Relaxed structures: Fm-3m Co(100) on P6/mmm YB2(10-11)

8 cells of Co(100) on 3 of YB2(10-11), with [010] along [1-10-1]; the film is strained by −0.2% and −3.1% in the plane and +1.8% along its normal. The learned potential PET-MAD placed the film on the substrate, for up to three pairs of terminations. DFT then relaxed up to 6 Å on each side of the interface, with the rest of the substrate held and the rest of the film rigid, and the same atoms of each slab alone.

The interface (B36Co56Y18), relaxed in r2SCAN+rVV10:
110
Lattice="-4.9437 -4.8007 0 4.9437 -4.8007 0 0 0 38.4" pbc="T T F"
B 0.003 -6.433 7.091
Y -3.295 -3.763 7.05
Y 0.001 -3.763 7.05
Y 3.296 -3.763 7.05
B -1.645 -1.632 7.091
B 1.65 -1.632 7.091
B -1.647 -5.883 7.556
B 1.649 -5.883 7.556
B 0.001 -1.083 7.556
B 0 -9.447 9.098
B -1.648 -4.646 9.098
B 1.648 -4.646 9.098
Y 0 -6.807 9.536
Y -1.648 -2.006 9.536
Y 1.648 -2.006 9.536
B -3.297 -4.107 9.823
B -0.001 -4.107 9.823
B 3.295 -4.107 9.823
B -1.647 -7.781 11.403
B 1.649 -7.781 11.403
B 0.001 -2.981 11.403
Y -1.648 -5.091 11.776
Y 1.648 -5.091 11.776
Y 0 -0.29 11.776
B 0 -7.208 12.159
B -1.648 -2.408 12.159
B 1.648 -2.408 12.159
B -3.296 -6.077 13.689
B 0 -6.077 13.689
B 3.296 -6.077 13.689
Y -3.296 -3.394 14.071
Y 0 -3.394 14.071
Y 3.296 -3.394 14.071
B -1.646 -5.527 14.449
B 1.648 -5.526 14.448
B -0.002 -0.726 14.449
B -0.004 -9.218 15.944
B -1.643 -4.417 15.944
B 1.648 -4.414 15.937
Y 0 -6.549 16.385
Y -1.647 -1.749 16.384
Y 1.648 -1.733 16.377
B -3.295 -3.883 16.73
B 0.021 -3.866 16.7
B 3.276 -3.866 16.7
B 1.649 -7.558 18.294
B -1.664 -7.521 18.273
B 0.018 -2.722 18.272
Y -1.604 -4.794 18.587
Y 1.65 -4.809 18.613
Y 4.901 -4.795 18.586
B -0.025 -7.003 18.975
B -1.621 -2.202 18.974
B 1.649 -2.186 19.021
Co 0.283 -3.241 20.513
Co 3.023 -3.24 20.513
Co 0.509 -8.114 20.779
Co 0.266 -5.793 20.76
Co 3.044 -5.793 20.759
Co -2.142 -3.313 20.782
Co -2.16 -5.769 20.943
Co 0.534 -0.97 20.938
Co 1.656 -4.525 22.325
Co 1.656 -6.915 22.549
Co -0.817 -4.525 22.49
Co 4.13 -4.526 22.487
Co -0.819 -6.968 22.552
Co -3.288 -4.525 22.619
Co -0.813 -2.167 22.551
Co 1.656 -2.218 22.578
Co 0.414 -8.146 24.32
Co -2.039 -5.758 24.3
Co 0.429 -5.74 24.273
Co 2.884 -5.739 24.273
Co 0.423 -3.371 24.302
Co 2.889 -3.372 24.301
Co -2.045 -3.345 24.319
Co 0.408 -0.957 24.3
Co -0.815 -6.955 26.09
Co 1.656 -6.955 26.09
Co -3.287 -4.554 26.09
Co -0.815 -4.554 26.09
Co 1.656 -4.554 26.09
Co 4.128 -4.555 26.09
Co -0.815 -2.154 26.09
Co 1.656 -2.154 26.09
Co 0.42 -8.155 27.872
Co -2.051 -5.755 27.872
Co 0.42 -5.755 27.872
Co 2.892 -5.755 27.872
Co -2.051 -3.354 27.872
Co 0.42 -3.354 27.872
Co 2.892 -3.354 27.872
Co 0.42 -0.954 27.872
Co -0.815 -6.955 29.655
Co 1.656 -6.955 29.655
Co -3.287 -4.554 29.655
Co -0.815 -4.554 29.655
Co 1.656 -4.554 29.655
Co 4.128 -4.555 29.655
Co -0.815 -2.154 29.655
Co 1.656 -2.154 29.655
Co 0.42 -8.155 31.437
Co -2.051 -5.755 31.437
Co 0.42 -5.755 31.437
Co 2.892 -5.755 31.437
Co -2.051 -3.354 31.437
Co 0.42 -3.354 31.437
Co 2.892 -3.354 31.437
Co 0.42 -0.954 31.437

The strained slab of Fm-3m Co(100) alone (Co56), relaxed in r2SCAN+rVV10:
56
Lattice="-4.9437 -4.8007 0 4.9437 -4.8007 0 0 0 24" pbc="T T F"
Co 0.422 -8.206 6.69
Co -2.05 -5.805 6.69
Co 0.422 -5.805 6.69
Co 2.894 -5.805 6.69
Co -2.05 -3.405 6.69
Co 0.422 -3.405 6.69
Co 2.894 -3.405 6.69
Co 0.422 -1.005 6.69
Co -0.814 -7.005 8.424
Co 1.658 -7.005 8.424
Co -3.286 -4.605 8.424
Co -0.814 -4.605 8.424
Co 1.658 -4.605 8.424
Co 4.13 -4.605 8.424
Co -0.814 -2.205 8.424
Co 1.658 -2.205 8.424
Co 0.422 -8.206 10.207
Co -2.05 -5.805 10.207
Co 0.422 -5.805 10.207
Co 2.894 -5.805 10.207
Co -2.05 -3.405 10.207
Co 0.422 -3.405 10.207
Co 2.894 -3.405 10.207
Co 0.422 -1.005 10.207
Co -0.814 -7.005 12
Co 1.658 -7.005 12
Co -3.286 -4.605 12
Co -0.814 -4.605 12
Co 1.658 -4.605 12
Co 4.13 -4.605 12
Co -0.814 -2.205 12
Co 1.658 -2.205 12
Co 0.422 -8.206 13.783
Co -2.05 -5.805 13.783
Co 0.422 -5.805 13.783
Co 2.894 -5.805 13.783
Co -2.05 -3.405 13.783
Co 0.422 -3.405 13.783
Co 2.894 -3.405 13.783
Co 0.422 -1.005 13.783
Co -0.814 -7.005 15.565
Co 1.658 -7.005 15.565
Co -3.286 -4.605 15.565
Co -0.814 -4.605 15.565
Co 1.658 -4.605 15.565
Co 4.13 -4.605 15.565
Co -0.814 -2.205 15.565
Co 1.658 -2.205 15.565
Co 0.422 -8.206 17.348
Co -2.05 -5.805 17.348
Co 0.422 -5.805 17.348
Co 2.894 -5.805 17.348
Co -2.05 -3.405 17.348
Co 0.422 -3.405 17.348
Co 2.894 -3.405 17.348
Co 0.422 -1.005 17.348
